Relaxed crystal structures

BaSbS2I (Cmcm), relaxed in r2SCAN:
{"group": "Cmcm", "cell": {"a": 6.864, "b": 14.097, "c": 6.725}, "sites": [["Ba", "4c", 0, 0.1454, 0.25], ["Sb", "4c", 0, 0.4298, 0.25], ["S", "8e", 0.2599, 0, 0], ["I", "4c", 0, 0.7539, 0.25]]}

BaSbClF6 (R3m), relaxed in r2SCAN:
{"group": "R3m", "cell": {"a": 5.496, "c": 20.155}, "sites": [["Ba", "3a", 0, 0, 0], ["Sb", "3a", 0, 0, 0.5029], ["Cl", "3a", 0, 0, 0.3154], ["F", "9b", -0.164, 0.164, 0.4499], ["F", "9b", 0.1609, -0.1609, 0.5581]]}

BaSbSe2I (Cmcm), relaxed in PBE:
{"group": "Cmcm", "cell": {"a": 7.072, "b": 14.468, "c": 7.046}, "sites": [["Ba", "4c", 0, 0.1536, 0.25], ["Sb", "4c", 0, 0.4278, 0.25], ["Se", "8e", 0.2495, 0, 0], ["I", "4c", 0, 0.7549, 0.25]]}

BaSbO3Br (R-3), relaxed in r2SCAN:
{"group": "R-3", "cell": {"a": 5.309, "c": 31.782}, "sites": [["Ba", "6c", 0, 0, 0.0919], ["Br", "6c", 0, 0, 0.2008], ["Sb", "6c", 0, 0, 0.3327], ["O", "18f", 0.3787, -0.0028, 0.035]]}

BaSbO3Se (R-3), relaxed in r2SCAN:
{"group": "R-3", "cell": {"a": 5.295, "c": 32.696}, "sites": [["Ba", "6c", 0, 0, 0.0897], ["Se", "6c", 0, 0, 0.4636], ["Sb", "6c", 0, 0, 0.3335], ["O", "18f", 0.3804, 0.0005, 0.0341]]}
